Relaxed structures: P4/nmm HfSiS(001) on Fm-3m Au(110)

6 cells of HfSiS(001) on 6 of Au(110), with [100] along [1-1-1]; the film is strained by +1.3% and −4.5% in the plane and +1.6% along its normal. The learned potential PET-MAD placed the film on the substrate, for up to three pairs of terminations. DFT then relaxed up to 6 Å on each side of the interface, with the rest of the substrate held and the rest of the film rigid, and the same atoms of each slab alone.

The interface (48 Au, 24 Hf, 24 S and 24 Si atoms), relaxed in r2SCAN+rVV10:
120
Lattice="5.8147 4.1116 0 -5.8147 8.2232 0 0 0 40.32" pbc="T T F"
Au -1.448 2.052 6.844
Au 1.46 2.052 6.844
Au -4.355 6.164 6.844
Au -1.448 6.164 6.844
Au 1.46 6.164 6.844
Au -1.448 10.275 6.844
Au -2.903 4.108 8.103
Au 0.005 4.108 8.103
Au 2.912 4.108 8.103
Au -5.81 8.22 8.103
Au -2.903 8.219 8.103
Au 0.005 8.22 8.103
Au -1.45 2.054 9.687
Au 1.458 2.054 9.687
Au -4.357 6.166 9.687
Au -1.45 6.166 9.687
Au 1.458 6.166 9.687
Au -1.45 10.278 9.687
Au 0.002 0.001 11.101
Au -2.906 4.112 11.101
Au 0.002 4.112 11.101
Au 2.909 4.112 11.101
Au -2.906 8.224 11.101
Au 0.001 8.224 11.101
Au -1.444 6.162 12.543
Au -1.446 2.054 12.553
Au 1.465 2.062 12.559
Au 1.466 6.175 12.565
Au -1.444 10.281 12.56
Au 1.45 10.275 12.56
Au 0.021 0.016 14.005
Au -2.894 4.097 14.003
Au 0.02 4.13 13.994
Au 2.921 4.118 14.006
Au -2.89 8.199 13.986
Au 0.011 8.221 14.005
Au -1.408 2.062 15.47
Au 1.489 2.064 15.5
Au -4.337 6.134 15.491
Au -1.432 6.148 15.481
Au 1.466 6.182 15.518
Au -1.441 10.294 15.463
Au 0.04 4.124 16.822
Au -5.768 8.239 16.843
Au -2.896 8.189 16.791
Au -2.83 4.082 16.851
Au 2.986 4.11 16.853
Au -0.068 8.257 16.864
S 3.597 5.508 19.038
S -0.206 11.029 19.031
S 0.712 3.457 19.092
S -1.194 6.214 19.088
S 1.718 8.274 19.06
S -3.14 8.96 19.09
Hf 0.232 1.052 20.044
Hf 3.165 3.148 20.041
Hf -1.692 3.821 20.043
Hf -0.716 8.603 20.028
Hf 1.207 5.862 20.07
Hf -3.608 6.566 20.062
Si 1.704 2.101 22.17
Si -0.721 2.438 22.2
Si 4.611 4.156 22.181
Si 2.189 4.495 22.21
Si -0.235 4.839 22.187
Si -2.657 5.185 22.207
Si 2.675 6.899 22.18
Si 0.252 7.244 22.206
Si -2.171 7.585 22.183
Si -4.596 7.928 22.208
Si 0.735 9.638 22.173
Si -1.686 9.985 22.195
Hf 0.736 3.471 24.357
Hf 3.643 5.527 24.357
Hf -1.203 6.212 24.357
Hf 1.705 8.268 24.357
Hf -3.141 8.953 24.357
Hf -0.234 11.009 24.357
S 0.251 1.073 25.275
S 3.159 3.129 25.275
S -1.687 3.814 25.275
S 1.22 5.87 25.275
S -3.625 6.555 25.275
S -0.718 8.611 25.275
S 0.737 3.47 27.248
S 3.644 5.526 27.248
S -1.202 6.211 27.248
S 1.706 8.267 27.248
S -3.14 8.952 27.248
S -0.233 11.008 27.248
Hf 0.252 1.071 28.166
Hf 3.159 3.127 28.166
Hf -1.687 3.812 28.166
Hf 1.221 5.868 28.166
Hf -3.625 6.553 28.166
Hf -0.717 8.609 28.166
Si 1.703 2.101 30.294
Si -0.721 2.441 30.32
Si 4.611 4.157 30.294
Si 2.187 4.497 30.32
Si -0.235 4.842 30.294
Si -2.659 5.182 30.32
Si 2.673 6.898 30.294
Si 0.249 7.238 30.32
Si -2.173 7.583 30.294
Si -4.597 7.923 30.32
Si 0.734 9.639 30.294
Si -1.69 9.979 30.32
Hf 0.734 3.471 32.438
Hf 3.641 5.527 32.438
Hf -1.204 6.212 32.438
Hf 1.703 8.268 32.438
Hf -3.142 8.953 32.438
Hf -0.235 11.009 32.438
S 0.249 1.072 33.44
S 3.157 3.127 33.44
S -1.689 3.813 33.44
S 1.219 5.869 33.44
S -3.627 6.554 33.44
S -0.72 8.61 33.44

The strained slab of P4/nmm HfSiS(001) alone (24 Hf, 24 S and 24 Si atoms), relaxed in r2SCAN+rVV10:
72
Lattice="5.8147 4.1116 0 -5.8147 8.2232 0 0 0 28" pbc="T T F"
S 0.753 3.468 6.754
S 3.66 5.524 6.754
S -1.186 6.209 6.754
S 1.722 8.265 6.754
S -3.124 8.95 6.754
S -0.216 11.006 6.754
Hf 0.268 1.069 7.777
Hf 3.176 3.125 7.777
Hf -1.67 3.81 7.777
Hf 1.237 5.866 7.777
Hf -3.608 6.552 7.777
Hf -0.701 8.607 7.777
Si 1.722 2.097 9.918
Si -0.701 2.44 9.937
Si 4.629 4.153 9.918
Si 2.206 4.496 9.937
Si -0.216 4.838 9.918
Si -2.639 5.181 9.937
Si 2.691 6.894 9.918
Si 0.268 7.237 9.937
Si -2.155 7.58 9.918
Si -4.577 7.922 9.937
Si 0.753 9.635 9.918
Si -1.67 9.978 9.937
Hf 0.753 3.468 12.094
Hf 3.66 5.524 12.094
Hf -1.186 6.209 12.094
Hf 1.722 8.265 12.094
Hf -3.124 8.95 12.094
Hf -0.216 11.006 12.094
S 0.268 1.07 13.012
S 3.176 3.125 13.012
S -1.67 3.811 13.012
S 1.237 5.867 13.012
S -3.608 6.552 13.012
S -0.701 8.608 13.012
S 0.754 3.467 14.985
S 3.661 5.523 14.985
S -1.185 6.208 14.985
S 1.723 8.264 14.985
S -3.123 8.949 14.985
S -0.215 11.005 14.985
Hf 0.269 1.068 15.903
Hf 3.176 3.124 15.903
Hf -1.669 3.809 15.903
Hf 1.238 5.865 15.903
Hf -3.608 6.55 15.903
Hf -0.7 8.606 15.903
Si 1.721 2.098 18.03
Si 4.628 4.154 18.03
Si -0.218 4.839 18.03
Si 2.69 6.895 18.03
Si -2.156 7.58 18.03
Si 0.751 9.636 18.03
Si -0.703 2.438 18.056
Si 2.204 4.494 18.056
Si -2.642 5.179 18.056
Si 0.266 7.235 18.056
Si -4.58 7.92 18.056
Si -1.672 9.976 18.056
Hf 0.751 3.468 20.175
Hf 3.659 5.523 20.175
Hf -1.187 6.209 20.175
Hf 1.72 8.264 20.175
Hf -3.125 8.95 20.175
Hf -0.218 11.006 20.175
S 0.267 1.069 21.177
S 3.174 3.124 21.177
S -1.672 3.81 21.177
S 1.236 5.865 21.177
S -3.61 6.551 21.177
S -0.702 8.607 21.177
